Relaxed structures: amorphous SiO2/HfO2 with an oxide layer of 75% Ag and 25% Li

Each slab has the added oxide between SiO2 below and HfO2 above. Learned potentials melted, quenched and relaxed it. DFT then relaxed only its middle, for up to 12 steps.

A slab (Ag6Hf24Li2O100Si24), relaxed in r2SCAN:
156
Lattice="10.5 0 0 0 10.5 0 0 0 28" pbc="T T F"
O 0.847 8.879 5.039
O 0.932 1.259 5.255
O 0.265 6.257 5.366
O 2.784 7.264 5.381
Si 1.23 7.497 5.809
Si 0.783 10.255 5.89
O 1.045 3.868 5.96
O 8.918 4.305 6.028
O 5.348 8.243 5.991
O 4.71 5.647 6.119
Si 4.135 7.156 6.238
Si 10.377 4.962 6.273
Si 1.398 2.364 6.384
O 9.794 10.191 6.486
O 8.168 1.87 6.61
O 2.973 2.084 6.685
O 4.761 0.127 6.776
O 6.418 3.913 6.806
O 2.071 10.156 6.909
Si 7.937 3.423 6.983
O 7.31 9.97 6.991
Si 5.804 9.42 7.06
Si 8.584 0.428 7.234
Si 3.33 0.616 7.315
Si 5.347 4.935 7.435
O 1.03 7.616 7.439
O 0.608 2.029 7.765
O 10.328 5.417 7.835
O 3.703 7.353 7.797
O 4.253 4.157 8.344
O 5.888 6.121 8.457
O 8.192 3.64 8.557
Si 0.256 6.779 8.604
O 5.713 8.797 8.563
O 9.165 0.664 8.755
O 3.46 0.611 8.922
Si 4.938 7.411 8.854
Si 10.494 1.516 9.163
O 9.412 7.505 9.165
O 1.25 6.607 9.841
O 0.975 0.523 9.921
O 2.323 3.154 9.924
Si 3.776 3.742 9.861
Si 2.513 0.086 10.133
Si 8.336 3.117 10.077
O 2.476 8.947 10.134
O 9.888 2.591 10.248
O 7.341 1.928 10.538
O 4.872 2.639 10.484
O 5.102 7.699 10.496
Si 9.145 7.929 10.711
O 3.881 5.157 10.788
Si 1.525 7.855 10.845
O 7.744 8.746 10.764
O 5.705 10.428 10.919
O 8.103 4.362 11.042
Si 6.133 8.871 11.103
Si 5.875 1.561 11.152
O 0.087 8.582 11.217
O 2.976 0.547 11.607
O 9.068 6.676 11.712
Ag 2.212 2.617 12.079
O 2.283 7.116 12.057
Si 3.244 5.781 12.153
Si 8.307 5.376 12.267
O 6.828 5.832 12.746
O 6.067 8.435 12.715
O 5.806 1.762 12.767
Ag 10.011 2.034 12.905
O 2.476 4.624 12.981
Ag 1.734 10.48 13.145
O 4.375 6.343 13.194
Si 5.851 6.929 13.373
O 9.047 4.718 13.509
O 8.159 1.882 14.055
Si 6.584 1.728 14.203
Ag 0.488 4.461 14.178
Ag 4.121 3.82 14.265
Li 6.609 9.146 14.543
Li 8.06 3.723 14.653
Ag 1.979 2.036 14.768
O 6.171 7.231 14.928
O 6.088 0.388 15.031
O 6.105 3.147 14.991
O 0.906 10.447 15.016
O 1.867 3.976 15.778
O 7.351 5.237 16.732
O 9.771 8.773 16.843
O 7.13 8.931 16.818
Hf 0.427 0.073 16.853
O 4.625 1.903 16.937
O 9.847 1.91 16.877
O 4.788 5.32 16.878
Hf 6.112 7.047 16.926
O 4.654 8.755 16.881
O 7.164 1.803 16.989
Hf 5.92 0.129 17.071
Hf 6.076 3.558 17.061
O 10.25 5.394 17.069
Hf 0.732 3.411 17.261
Hf 0.538 7.277 17.35
O 1.77 1.468 17.57
O 1.705 9.131 17.614
O 2.338 6.785 18.054
Hf 8.6 5.28 18.389
Hf 3.471 8.667 18.409
Hf 8.427 8.922 18.435
Hf 8.529 1.818 18.47
Hf 3.439 1.969 18.48
O 2.275 3.775 18.528
Hf 3.607 5.301 18.473
O 7.503 7.052 18.505
O 7.262 0.082 18.734
O 7.448 3.62 18.656
O 4.389 0.064 18.822
O 9.856 0.071 18.852
O 4.804 3.581 18.912
O 9.946 3.57 18.95
O 4.767 7.059 18.921
O 10.014 7.182 18.97
O 3.539 1.842 20.585
O 8.786 1.84 20.581
O 3.534 5.334 20.587
O 8.783 5.334 20.588
O 3.537 8.833 20.588
O 8.785 8.831 20.587
O 0.811 1.837 20.781
O 6.063 1.835 20.777
O 0.809 5.336 20.79
O 6.06 5.335 20.784
O 0.811 8.833 20.784
O 6.061 8.834 20.781
Hf 4.949 0.086 21.07
Hf 10.199 0.085 21.068
Hf 4.946 3.585 21.069
Hf 10.196 3.585 21.074
Hf 4.946 7.083 21.071
Hf 10.196 7.085 21.077
Hf 2.283 1.836 22.169
Hf 7.533 1.836 22.165
Hf 2.282 5.334 22.173
Hf 7.531 5.334 22.172
Hf 2.282 8.834 22.172
Hf 7.531 8.833 22.169
O 3.577 0.087 22.54
O 8.825 0.088 22.535
O 3.574 3.585 22.543
O 8.825 3.584 22.545
O 3.574 7.084 22.542
O 8.823 7.085 22.547
O 1.136 0.086 22.595
O 6.386 0.087 22.595
O 1.134 3.583 22.601
O 6.384 3.584 22.594
O 1.133 7.087 22.604
O 6.383 7.085 22.597
